Relaxed structures from a DFT study of interstitial Li at the stacking fault (4,1) on (0001) in SiC (P63mc); 4H polytype

They can include metastable forms, forms that only their symmetry keeps from distorting, and reference structures, such as a clean host or a free molecule. Many lattices were held, and may come from another functional. Learned potentials proposed many of the starting structures, and made any amorphous part.

A periodic cell with the fault and a point defect at one site (108 C, 1 Li and 108 Si atoms, charge +1), relaxed in r2SCAN:
217
Lattice="9.2277 -5.3276 0 0 10.6552 0 0 0 22.6585" pbc="T T T"
C 4.618 -2.662 1.891
C 7.681 -2.649 1.881
C 0.003 0.002 1.886
C 3.097 0.005 1.881
C 6.155 0.002 1.889
C 7.688 2.648 1.881
C 1.553 2.678 1.881
C 4.617 2.665 1.891
C 0.004 5.33 1.891
C 3.08 5.329 1.889
C 6.138 5.333 1.881
C 1.547 7.976 1.881
Si 6.152 -3.548 2.513
Si 1.6 -0.92 2.463
Si 4.628 -0.888 2.514
Si 7.69 -0.876 2.514
Si 0.003 1.845 2.463
Si 3.083 1.78 2.513
Si 6.148 1.769 2.514
Si 4.607 4.439 2.514
Si 7.634 4.407 2.463
Si 1.545 4.451 2.514
Si 0.004 7.101 2.513
Si 3.087 7.097 2.514
Li 0.002 0.001 3.779
C 6.137 -3.54 4.404
C 1.546 -0.889 4.406
C 4.614 -0.881 4.403
C 7.69 -0.891 4.403
C 0.003 1.783 4.406
C 3.096 1.788 4.404
C 6.161 1.778 4.403
C 1.544 4.436 4.403
C 4.62 4.446 4.403
C 7.688 4.438 4.406
C 0.003 7.085 4.404
C 3.074 7.105 4.403
Si 3.087 -1.779 5.043
Si 6.148 -1.766 5.043
Si 4.627 0.892 5.043
Si 7.689 0.88 5.043
Si 6.147 3.549 5.043
Si 0.003 3.562 5.043
Si 3.086 3.561 5.043
Si 1.545 6.207 5.043
Si 4.607 6.219 5.043
Si 7.633 -4.404 5.09
Si 1.601 0.924 5.09
Si 0.003 8.812 5.09
C 3.078 -1.773 6.93
C 6.153 -1.773 6.932
C 4.619 0.891 6.932
C 7.694 0.888 6.932
C 0.003 3.553 6.93
C 3.081 3.554 6.932
C 6.156 3.554 6.93
C 1.541 6.216 6.932
C 4.616 6.219 6.932
C 7.687 -4.434 6.952
C 1.547 0.894 6.951
C 0.003 8.875 6.952
Si 6.145 -3.544 7.574
Si 1.547 -0.889 7.571
Si 4.617 -0.884 7.563
Si 7.692 -0.887 7.563
Si 0.003 1.784 7.571
Si 3.09 1.784 7.574
Si 6.157 1.777 7.563
Si 1.543 4.441 7.563
Si 4.617 4.444 7.563
Si 7.688 4.439 7.571
Si 0.003 7.094 7.574
Si 3.078 7.105 7.563
C 1.542 -0.886 9.448
C 4.617 -0.885 9.445
C 7.693 -0.886 9.445
C 0.004 1.779 9.448
C 6.156 1.779 9.445
C 1.542 4.441 9.445
C 4.618 4.443 9.445
C 7.693 4.442 9.448
C 3.079 7.107 9.445
C 6.153 -3.548 9.451
C 3.082 1.78 9.45
C 0.004 7.103 9.451
Si 4.615 -2.66 10.078
Si 7.692 -2.66 10.078
Si 0.004 0.003 10.078
Si 3.081 0.003 10.078
Si 6.155 0.003 10.075
Si 1.543 2.667 10.078
Si 4.62 2.668 10.078
Si 7.693 2.665 10.078
Si 0.004 5.327 10.078
Si 3.08 5.33 10.075
Si 6.154 5.331 10.078
Si 1.542 7.993 10.078
C 4.617 -2.66 11.96
C 7.694 -2.661 11.96
C 0.004 0.003 11.96
C 3.08 0.003 11.96
C 6.156 0.003 11.958
C 1.542 2.667 11.96
C 4.619 2.667 11.96
C 7.694 2.667 11.96
C 0.004 5.329 11.96
C 3.08 5.331 11.958
C 6.156 5.331 11.96
C 1.542 7.994 11.96
Si 7.694 -4.437 12.587
Si 3.079 -1.773 12.587
Si 6.155 -1.773 12.586
Si 1.542 0.891 12.587
Si 4.618 0.891 12.586
Si 7.694 0.89 12.586
Si 0.004 3.554 12.587
Si 3.08 3.555 12.586
Si 6.156 3.555 12.587
Si 1.542 6.218 12.586
Si 4.617 6.219 12.586
Si 0.004 8.882 12.587
C 7.694 -4.437 14.472
C 3.08 -1.773 14.472
C 6.156 -1.773 14.471
C 1.542 0.891 14.471
C 4.618 0.891 14.471
C 7.694 0.891 14.471
C 0.004 3.554 14.472
C 3.08 3.555 14.471
C 6.156 3.555 14.472
C 1.542 6.218 14.471
C 4.618 6.218 14.471
C 0.004 8.882 14.472
Si 6.156 -3.549 15.1
Si 1.542 -0.885 15.101
Si 4.618 -0.885 15.1
Si 7.694 -0.885 15.1
Si 0.004 1.779 15.101
Si 3.08 1.779 15.1
Si 6.156 1.779 15.1
Si 1.542 4.442 15.1
Si 4.618 4.442 15.1
Si 7.694 4.443 15.101
Si 0.004 7.106 15.1
Si 3.08 7.106 15.1
C 6.156 -3.549 16.993
C 1.542 -0.885 16.993
C 4.618 -0.886 16.993
C 7.694 -0.885 16.993
C 0.004 1.778 16.993
C 3.08 1.778 16.993
C 6.156 1.778 16.993
C 1.542 4.442 16.993
C 4.618 4.442 16.993
C 7.694 4.442 16.993
C 0.004 7.106 16.993
C 3.08 7.106 16.993
Si 7.694 -4.437 17.618
Si 3.08 -1.773 17.618
Si 6.156 -1.773 17.617
Si 1.542 0.89 17.618
Si 4.618 0.89 17.617
Si 7.694 0.89 17.617
Si 0.004 3.554 17.618
Si 3.08 3.554 17.617
Si 6.156 3.554 17.618
Si 1.542 6.218 17.617
Si 4.618 6.218 17.617
Si 0.004 8.882 17.618
C 7.694 -4.438 19.515
C 3.08 -1.774 19.514
C 6.157 -1.774 19.512
C 1.542 0.89 19.515
C 4.618 0.889 19.512
C 7.694 0.89 19.512
C 0.004 3.554 19.514
C 3.08 3.554 19.512
C 6.156 3.554 19.514
C 1.542 6.218 19.512
C 4.618 6.217 19.512
C 0.004 8.882 19.515
Si 6.155 -3.549 20.129
Si 1.542 -0.886 20.131
Si 4.619 -0.886 20.13
Si 7.694 -0.885 20.13
Si 0.004 1.778 20.131
Si 3.081 1.779 20.129
Si 6.155 1.777 20.13
Si 1.542 4.443 20.13
Si 4.617 4.441 20.13
Si 7.693 4.441 20.131
Si 0.004 7.104 20.129
Si 3.081 7.105 20.13
C 6.154 -3.549 22.022
C 1.543 -0.887 22.028
C 4.62 -0.887 22.022
C 7.693 -0.884 22.022
C 0.004 1.779 22.027
C 3.082 1.779 22.022
C 6.154 1.776 22.022
C 1.542 4.444 22.022
C 4.616 4.441 22.022
C 7.692 4.441 22.027
C 0.004 7.103 22.022
C 3.082 7.104 22.022
Si 4.617 -2.662 22.649
Si 7.688 -2.657 22.64
Si 0.004 0.002 22.64
Si 3.087 0.004 22.64
Si 6.156 0.002 22.649
Si 1.547 2.671 22.64
Si 4.619 2.666 22.649
Si 7.692 2.658 22.64
Si 0.004 5.328 22.649
Si 3.08 5.329 22.649
Si 6.149 5.332 22.64
Si 1.543 7.986 22.64

A periodic cell with the fault and a point defect at one site (108 C, 1 Li and 108 Si atoms, charge +1), relaxed in r2SCAN:
217
Lattice="9.2277 -5.3276 0 0 10.6552 0 0 0 22.6585" pbc="T T T"
Si 7.682 -2.659 0.013
Si 6.162 -0.002 0.013
Si 9.224 0.01 0.013
Si 4.621 2.669 0.013
Si 7.683 2.656 0.013
Si 3.079 5.338 0.013
Si 6.141 5.326 0.013
Si 1.538 7.983 0.013
Si 4.621 7.984 0.013
Si 3.135 -0.034 0.06
Si 1.538 2.733 0.06
Si 9.168 5.293 0.06
C 4.616 -2.664 1.902
C 7.691 -2.664 1.9
C 3.082 -0.003 1.921
C 6.153 -0.001 1.902
C 1.538 2.671 1.921
C 4.613 2.663 1.9
C 7.688 2.663 1.902
C 0 5.33 1.902
C 3.075 5.33 1.902
C 6.15 5.327 1.902
C 9.222 5.324 1.921
C 1.538 7.993 1.9
Si 9.222 -3.548 2.541
Si 4.624 -0.894 2.544
Si 7.691 -0.887 2.533
Si 3.081 1.779 2.541
Si 6.151 1.774 2.533
Si 9.226 1.777 2.533
Si 4.612 4.441 2.533
Si 7.679 4.434 2.544
Si 1.538 4.452 2.544
Si 3.077 7.105 2.533
Si 6.152 7.102 2.533
Si 1.538 9.761 2.541
C 6.152 -3.552 4.414
C 1.538 -0.888 4.417
C 4.616 -0.889 4.419
C 7.69 -0.888 4.414
C -0.001 1.776 4.417
C 3.076 1.776 4.417
C 6.151 1.776 4.414
C 1.538 4.443 4.419
C 4.613 4.439 4.414
C 7.687 4.438 4.419
C 0 7.104 4.414
C 3.076 7.104 4.414
Si 7.69 0.888 5.048
Si 4.614 6.216 5.048
Si 3.077 -1.777 5.051
Si 6.154 -1.777 5.051
Si 1.538 0.888 5.051
Si 4.615 0.888 5.051
Si 0 3.553 5.051
Si 3.076 3.553 5.051
Si 6.149 3.551 5.051
Si 9.226 3.551 5.051
Si 1.538 6.218 5.051
Si 7.688 6.215 5.051
C 7.689 -4.44 6.938
C 3.076 -1.776 6.939
C 6.153 -1.776 6.939
C 1.538 0.888 6.938
C 4.614 0.888 6.939
C 7.689 0.888 6.937
C 0 3.552 6.938
C 3.076 3.552 6.939
C 6.151 3.551 6.939
C 1.538 6.217 6.939
C 4.614 6.216 6.937
C 0 8.88 6.938
Si 6.151 -3.552 7.564
Si 1.538 -0.888 7.564
Si 4.614 -0.888 7.564
Si 7.69 -0.887 7.564
Si 0 1.776 7.564
Si 3.076 1.776 7.564
Si 6.152 1.776 7.564
Si 1.538 4.441 7.564
Si 4.613 4.44 7.564
Si 7.689 4.44 7.564
Si -0.001 7.104 7.564
Si 3.076 7.104 7.564
C 6.151 -3.551 9.449
C 1.538 -0.888 9.449
C 4.614 -0.888 9.449
C 7.689 -0.887 9.449
C 0 1.776 9.449
C 3.076 1.776 9.449
C 6.152 1.776 9.449
C 1.538 4.44 9.449
C 4.614 4.44 9.449
C 7.69 4.44 9.449
C 0 7.104 9.449
C 3.076 7.104 9.449
Si 4.614 -2.663 10.073
Si 7.689 -2.663 10.073
Si 0 0 10.074
Si 3.076 0 10.074
Si 6.151 0 10.073
Si 1.538 2.664 10.074
Si 4.614 2.664 10.073
Si 7.69 2.664 10.073
Si 0 5.328 10.073
Si 3.076 5.328 10.073
Si 6.152 5.328 10.073
Si 1.538 7.992 10.073
C 4.613 -2.663 11.961
C 7.689 -2.663 11.961
C 0 0 11.962
C 3.076 0 11.962
C 6.151 0.001 11.961
C 1.538 2.664 11.962
C 4.614 2.664 11.961
C 7.69 2.664 11.961
C 0 5.328 11.961
C 3.076 5.328 11.961
C 6.152 5.328 11.961
C 1.538 7.992 11.961
Si 7.69 -4.439 12.583
Si 3.075 -1.776 12.583
Si 6.151 -1.775 12.582
Si 1.538 0.888 12.584
Si 4.614 0.889 12.583
Si 7.689 0.888 12.582
Si -0.001 3.552 12.583
Si 3.076 3.552 12.583
Si 6.152 3.552 12.582
Si 1.538 6.216 12.582
Si 4.614 6.216 12.582
Si 0 8.88 12.583
C 7.689 -4.439 14.474
C 3.075 -1.776 14.474
C 6.151 -1.775 14.472
C 1.538 0.888 14.476
C 4.614 0.889 14.474
C 7.689 0.888 14.472
C -0.001 3.552 14.474
C 3.076 3.552 14.474
C 6.152 3.552 14.472
C 1.538 6.216 14.472
C 4.614 6.216 14.472
C 0 8.879 14.474
Si 6.15 -3.551 15.097
Si 1.538 -0.888 15.098
Si 4.614 -0.888 15.096
Si 7.688 -0.887 15.097
Si -0.001 1.777 15.098
Si 3.076 1.777 15.098
Si 6.153 1.777 15.097
Si 1.538 4.441 15.096
Si 4.615 4.441 15.097
Si 7.689 4.44 15.096
Si 0 7.102 15.097
Si 3.076 7.102 15.097
C 6.149 -3.55 16.993
C 9.226 -3.551 16.999
C 4.615 -0.888 16.993
C 7.687 -0.886 16.993
C 3.077 1.777 16.999
C 6.154 1.777 16.993
C 1.538 4.442 16.993
C 4.616 4.441 16.993
C 7.688 4.439 16.993
C 0 7.101 16.993
C 3.076 7.101 16.993
C 1.538 9.766 16.999
Si 6.152 -1.776 17.619
Si 9.226 -1.768 17.609
Si 1.538 0.888 17.609
Si 4.621 0.886 17.61
Si 7.69 0.888 17.618
Si 9.222 3.547 17.61
Si 3.078 3.559 17.61
Si 6.151 3.552 17.619
Si 1.538 6.217 17.619
Si 4.614 6.216 17.618
Si 7.682 6.214 17.61
Si 3.081 8.875 17.61
C 6.151 -1.775 19.519
C 9.222 -1.759 19.509
C 1.538 0.888 19.514
C 4.631 0.885 19.509
C 7.69 0.888 19.517
C 9.216 3.539 19.509
C 3.081 3.569 19.509
C 6.152 3.552 19.519
C 1.538 6.215 19.519
C 4.614 6.216 19.517
C 7.672 6.212 19.509
C 3.088 8.866 19.509
Si 9.169 -3.517 20.091
Si 4.617 -0.89 20.141
Si 7.682 -0.88 20.143
Si 3.135 1.81 20.091
Si 6.162 1.778 20.143
Si 9.224 1.766 20.143
Si 1.538 4.444 20.141
Si 4.621 4.448 20.143
Si 7.686 4.438 20.141
Si 3.079 7.094 20.143
Si 6.141 7.106 20.143
Si 1.538 9.7 20.091
Li 1.538 0.887 21.407
C 9.223 -3.549 22.034
C 4.631 -0.898 22.032
C 7.695 -0.888 22.031
C 3.08 1.779 22.034
C 6.149 1.771 22.031
C 9.225 1.781 22.031
C 4.608 4.44 22.031
C 7.672 4.43 22.032
C 1.538 4.46 22.032
C 3.079 7.109 22.031
C 6.155 7.099 22.031
C 1.538 9.762 22.034

A periodic cell with the fault and a point defect at one site (108 C, 1 Li and 108 Si atoms, charge +1), relaxed in r2SCAN:
217
Lattice="9.2277 -5.3276 0 0 10.6552 0 0 0 22.6585" pbc="T T T"
Si 4.615 -2.664 0.011
Si 7.691 -2.664 0.011
Si 0.001 0 0.012
Si 3.077 0 0.011
Si 6.153 0 0.012
Si 1.539 2.664 0.011
Si 4.615 2.664 0.011
Si 7.691 2.663 0.011
Si 0.001 5.328 0.011
Si 3.077 5.328 0.012
Si 6.152 5.328 0.011
Si 1.539 7.991 0.011
C 4.615 -2.664 1.901
C 7.691 -2.664 1.901
C 0.001 0 1.902
C 3.077 -0.001 1.901
C 6.153 -0.001 1.902
C 1.539 2.663 1.901
C 4.615 2.663 1.901
C 7.691 2.663 1.901
C 0.001 5.327 1.901
C 3.077 5.327 1.902
C 6.153 5.327 1.901
C 1.539 7.991 1.901
Si 6.153 -3.552 2.524
Si 1.539 -0.888 2.524
Si 4.615 -0.889 2.524
Si 7.691 -0.888 2.524
Si 0.001 1.775 2.524
Si 3.077 1.775 2.524
Si 6.153 1.775 2.524
Si 1.539 4.439 2.524
Si 4.615 4.439 2.524
Si 7.691 4.439 2.524
Si 0.001 7.103 2.524
Si 3.077 7.103 2.524
C 6.153 -3.553 4.41
C 1.539 -0.889 4.411
C 4.615 -0.889 4.411
C 7.691 -0.889 4.411
C 0.001 1.775 4.411
C 3.077 1.775 4.41
C 6.153 1.775 4.411
C 1.539 4.439 4.411
C 4.615 4.439 4.411
C 7.691 4.439 4.411
C 0.002 7.103 4.41
C 3.077 7.103 4.411
Si 7.691 -4.44 5.037
Si 3.077 -1.777 5.037
Si 6.153 -1.777 5.037
Si 1.539 0.887 5.037
Si 4.615 0.887 5.037
Si 7.691 0.887 5.037
Si 0.001 3.551 5.037
Si 3.077 3.551 5.037
Si 6.153 3.551 5.037
Si 1.539 6.215 5.037
Si 4.615 6.215 5.037
Si 0.001 8.879 5.037
C 7.691 -4.441 6.933
C 3.077 -1.777 6.933
C 6.154 -1.777 6.932
C 1.539 0.887 6.933
C 4.614 0.887 6.932
C 7.691 0.888 6.932
C 0.001 3.551 6.933
C 3.076 3.551 6.932
C 6.152 3.551 6.933
C 1.539 6.216 6.932
C 4.615 6.214 6.932
C 0.001 8.879 6.933
Si 6.152 -3.552 7.549
Si 1.539 -0.889 7.55
Si 4.616 -0.889 7.549
Si 7.691 -0.887 7.549
Si 0.001 1.775 7.549
Si 3.077 1.775 7.549
Si 6.151 1.774 7.549
Si 1.539 4.44 7.549
Si 4.614 4.438 7.549
Si 7.69 4.439 7.549
Si 0.001 7.102 7.549
Si 3.078 7.102 7.549
C 6.152 -3.552 9.443
C 1.54 -0.889 9.446
C 4.617 -0.89 9.441
C 7.691 -0.885 9.441
C 0.001 1.777 9.446
C 3.077 1.775 9.443
C 6.15 1.774 9.441
C 1.539 4.443 9.441
C 4.612 4.437 9.441
C 7.689 4.438 9.445
C 0.001 7.103 9.443
C 3.08 7.101 9.441
Si 4.615 -2.664 10.064
Si 7.688 -2.658 10.055
Si 0.001 -0.001 10.054
Si 3.083 -0.002 10.055
Si 6.152 -0.001 10.064
Si 1.541 2.67 10.055
Si 4.614 2.663 10.064
Si 7.686 2.658 10.055
Si 0.001 5.327 10.064
Si 3.077 5.327 10.064
Si 6.146 5.326 10.055
Si 1.543 7.986 10.055
C 7.684 -2.647 11.95
C 1.544 2.68 11.95
C 7.679 2.65 11.95
C 6.135 5.324 11.95
C 4.614 -2.663 11.96
C 0.001 0 11.955
C 3.094 -0.004 11.95
C 6.152 0 11.958
C 4.615 2.664 11.96
C 0 5.327 11.96
C 3.076 5.328 11.958
C 1.55 7.978 11.95
Si 7.631 -4.405 12.535
Si 1.598 0.922 12.535
Si 0 8.81 12.535
Si 3.08 -1.778 12.584
Si 6.145 -1.768 12.585
Si 4.625 0.89 12.585
Si 7.687 0.877 12.585
Si 6.149 3.55 12.584
Si 0 3.556 12.584
Si 3.084 3.56 12.585
Si 1.541 6.205 12.585
Si 4.604 6.218 12.585
Li 0.001 0 13.845
C 7.686 -4.437 14.478
C 3.093 -1.785 14.476
C 6.158 -1.776 14.474
C 1.542 0.891 14.478
C 4.611 0.883 14.474
C 7.687 0.894 14.474
C 6.135 3.542 14.476
C 0 3.572 14.475
C 3.07 3.552 14.474
C 1.541 6.221 14.474
C 4.617 6.211 14.474
C 0 8.875 14.478
Si 6.144 -3.547 15.114
Si 4.625 -0.889 15.114
Si 7.687 -0.877 15.114
Si 3.084 1.781 15.114
Si 6.145 1.768 15.114
Si 4.604 4.438 15.114
Si 1.542 4.45 15.114
Si 0 7.095 15.114
Si 3.083 7.096 15.114
Si 1.597 -0.922 15.161
Si 0 1.845 15.161
Si 7.631 4.406 15.161
C 6.153 -3.552 17.001
C 1.544 -0.891 17.022
C 4.616 -0.889 17.003
C 7.691 -0.886 17.003
C 0 1.783 17.022
C 3.076 1.776 17.001
C 6.151 1.776 17.003
C 1.538 4.442 17.003
C 4.613 4.439 17.003
C 7.684 4.437 17.022
C 0.001 7.105 17.001
C 3.078 7.103 17.003
Si 7.685 -4.436 17.647
Si 3.087 -1.781 17.65
Si 6.154 -1.774 17.639
Si 1.544 0.891 17.647
Si 4.615 0.886 17.639
Si 7.689 0.889 17.639
Si 6.142 3.546 17.65
Si 0 3.564 17.65
Si 3.075 3.553 17.639
Si 1.54 6.217 17.639
Si 4.614 6.214 17.639
Si 0 8.874 17.647
C 7.69 -4.439 19.529
C 3.079 -1.777 19.531
C 6.153 -1.776 19.526
C 1.539 0.888 19.529
C 4.614 0.888 19.526
C 7.69 0.889 19.526
C 0.001 3.555 19.531
C 3.076 3.552 19.526
C 6.15 3.551 19.531
C 1.539 6.217 19.526
C 4.615 6.215 19.526
C 0.001 8.879 19.529
Si 6.152 -3.551 20.157
Si 1.54 -0.888 20.158
Si 4.616 -0.888 20.157
Si 7.69 -0.886 20.157
Si 0.001 1.777 20.158
Si 3.078 1.777 20.157
Si 6.152 1.775 20.157
Si 1.54 4.441 20.157
Si 4.613 4.44 20.157
Si 7.689 4.439 20.158
Si 0.001 7.103 20.157
Si 3.077 7.102 20.157
C 6.153 -3.552 22.038
C 1.539 -0.888 22.038
C 4.615 -0.888 22.038
C 7.69 -0.888 22.038
C 0.001 1.776 22.038
C 3.077 1.776 22.037
C 6.153 1.775 22.038
C 1.539 4.44 22.038
C 4.614 4.44 22.038
C 7.691 4.439 22.038
C 0.001 7.103 22.037
C 3.077 7.103 22.038

A periodic cell with the fault and a point defect at one site (108 C, 1 Li and 108 Si atoms, charge +1), relaxed in r2SCAN:
217
Lattice="9.2277 -5.3276 0 0 10.6552 0 0 0 22.6585" pbc="T T T"
Si 7.689 -2.663 0.008
Si 6.168 -0.001 0.005
Si 9.221 0.014 0.006
Si 4.616 2.665 0.008
Si 7.682 2.651 0.006
Si 3.084 5.341 0.006
Si 6.137 5.327 0.006
Si 1.539 7.989 0.008
Si 4.624 7.978 0.005
Li 1.539 0.885 1.113
C 7.675 -2.655 1.902
C 3.08 -0.003 1.895
C 6.15 0.003 1.899
C 1.538 2.667 1.895
C 4.63 2.672 1.902
C 7.695 2.664 1.899
C -0.001 5.323 1.899
C 3.078 5.323 1.899
C 6.155 5.33 1.899
C 9.224 5.325 1.895
C 1.539 7.973 1.902
C 4.611 7.992 1.899
Si 4.62 -0.891 2.533
Si 7.685 -0.882 2.532
Si 6.161 1.777 2.532
Si 9.225 1.768 2.533
Si 1.539 4.446 2.533
Si 4.619 4.446 2.532
Si 7.685 4.436 2.533
Si 3.08 7.096 2.533
Si 6.144 7.104 2.532
Si 9.18 -3.524 2.568
Si 3.125 1.803 2.568
Si 1.538 9.711 2.568
C 6.151 -3.552 4.414
C 9.224 -3.55 4.427
C 4.613 -0.888 4.413
C 7.689 -0.887 4.414
C 3.08 1.778 4.427
C 6.153 1.776 4.414
C 1.538 4.438 4.413
C 4.615 4.44 4.414
C 7.691 4.44 4.414
C -0.001 7.102 4.415
C 3.077 7.102 4.415
C 1.538 9.763 4.427
Si 6.152 -1.776 5.051
Si 9.226 -1.769 5.058
Si 1.538 0.888 5.055
Si 4.621 0.885 5.057
Si 7.69 0.887 5.052
Si 9.223 3.546 5.058
Si 3.078 3.558 5.057
Si 6.152 3.551 5.051
Si 1.538 6.215 5.052
Si 4.614 6.215 5.052
Si 7.683 6.213 5.058
Si 3.081 8.874 5.057
C 3.077 -1.777 6.941
C 6.152 -1.776 6.939
C 1.538 0.888 6.939
C 4.615 0.887 6.941
C 7.69 0.888 6.939
C 0 3.552 6.942
C 3.076 3.553 6.942
C 6.152 3.552 6.939
C 9.227 3.551 6.942
C 1.538 6.215 6.939
C 4.614 6.215 6.939
C 7.689 6.215 6.942
Si 6.15 -3.552 7.568
Si 4.615 -0.889 7.569
Si 7.689 -0.887 7.569
Si -0.001 1.776 7.569
Si 3.077 1.776 7.569
Si 6.153 1.776 7.569
Si 1.538 4.441 7.57
Si 4.614 4.44 7.569
Si 7.689 4.439 7.57
Si -0.001 7.102 7.569
Si 3.076 7.102 7.569
Si 1.538 9.766 7.569
C 6.151 -3.551 9.451
C 1.537 -0.888 9.451
C 4.614 -0.888 9.452
C 7.689 -0.888 9.451
C -0.001 1.776 9.451
C 3.075 1.776 9.451
C 6.151 1.776 9.451
C 1.537 4.44 9.452
C 4.613 4.44 9.451
C 7.689 4.44 9.452
C 0 7.103 9.452
C 3.075 7.103 9.452
Si 4.613 -2.664 10.079
Si 7.689 -2.663 10.079
Si -0.001 0 10.079
Si 3.075 0 10.078
Si 6.151 0 10.079
Si 1.537 2.664 10.079
Si 4.614 2.664 10.079
Si 7.689 2.664 10.079
Si -0.001 5.328 10.079
Si 3.075 5.328 10.079
Si 6.151 5.328 10.079
Si 1.538 7.991 10.079
C 4.613 -2.663 11.965
C 7.689 -2.663 11.965
C -0.001 0.001 11.964
C 3.075 0.001 11.964
C 6.152 0 11.965
C 1.538 2.664 11.965
C 4.613 2.664 11.965
C 7.69 2.664 11.965
C 0 5.328 11.965
C 3.075 5.328 11.965
C 6.151 5.328 11.965
C 1.538 7.992 11.965
Si 7.689 -4.439 12.588
Si 3.076 -1.775 12.588
Si 6.151 -1.775 12.589
Si 1.537 0.888 12.588
Si 4.613 0.888 12.588
Si 7.689 0.888 12.588
Si 0 3.552 12.588
Si 3.075 3.552 12.588
Si 6.151 3.552 12.589
Si 1.538 6.216 12.589
Si 4.613 6.216 12.588
Si 0 8.88 12.588
C 7.69 -4.439 14.477
C 3.076 -1.775 14.477
C 6.152 -1.775 14.477
C 1.538 0.889 14.477
C 4.614 0.889 14.476
C 7.69 0.889 14.476
C 0 3.553 14.477
C 3.075 3.552 14.477
C 6.151 3.552 14.477
C 1.538 6.217 14.477
C 4.614 6.216 14.476
C 0 8.881 14.477
Si 6.152 -3.552 15.103
Si 1.538 -0.887 15.103
Si 4.614 -0.887 15.103
Si 7.69 -0.887 15.103
Si 0 1.777 15.103
Si 3.076 1.777 15.103
Si 6.152 1.776 15.103
Si 1.538 4.441 15.103
Si 4.613 4.441 15.103
Si 7.689 4.441 15.103
Si 0 7.105 15.103
Si 3.076 7.105 15.103
C 6.153 -3.552 16.998
C 1.538 -0.886 16.999
C 4.615 -0.888 16.999
C 7.691 -0.886 16.998
C 0.001 1.777 16.999
C 3.076 1.777 16.999
C 6.152 1.775 16.998
C 1.538 4.442 16.999
C 4.613 4.441 16.998
C 7.689 4.44 16.999
C 0 7.105 16.998
C 3.077 7.105 16.998
Si 7.69 -4.439 17.621
Si 3.076 -1.775 17.62
Si 6.155 -1.777 17.618
Si 1.538 0.889 17.621
Si 4.614 0.889 17.621
Si 7.69 0.889 17.622
Si 0 3.553 17.621
Si 3.076 3.553 17.621
Si 6.149 3.551 17.618
Si 1.538 6.22 17.618
Si 4.614 6.216 17.622
Si 0 8.88 17.621
C 7.691 -4.441 19.521
C 3.078 -1.774 19.52
C 6.16 -1.78 19.514
C 1.539 0.888 19.521
C 4.614 0.887 19.521
C 7.69 0.888 19.521
C 6.145 3.548 19.514
C 0.003 3.553 19.521
C 3.075 3.553 19.521
C 1.539 6.225 19.514
C 4.615 6.216 19.521
C -0.001 8.881 19.521
Si 6.154 -3.553 20.138
Si 1.539 -0.887 20.135
Si 4.626 -0.894 20.12
Si 7.693 -0.888 20.138
Si 0.002 1.776 20.135
Si 3.076 1.776 20.135
Si 6.151 1.774 20.139
Si 4.612 4.44 20.138
Si 7.679 4.433 20.12
Si 1.539 4.453 20.12
Si -0.001 7.106 20.139
Si 3.078 7.106 20.139
C 1.539 -0.88 22.042
C 4.653 -0.91 22.012
C 7.698 -0.89 22.032
C 0.008 1.772 22.041
C 3.069 1.771 22.041
C 6.147 1.77 22.032
C 9.226 1.784 22.032
C 4.607 4.438 22.032
C 7.652 4.417 22.012
C 1.539 4.484 22.012
C 3.079 7.111 22.032
C 6.158 7.098 22.032
Si 3.154 -0.044 22.607
Si 1.539 2.752 22.608
Si 9.152 5.284 22.608
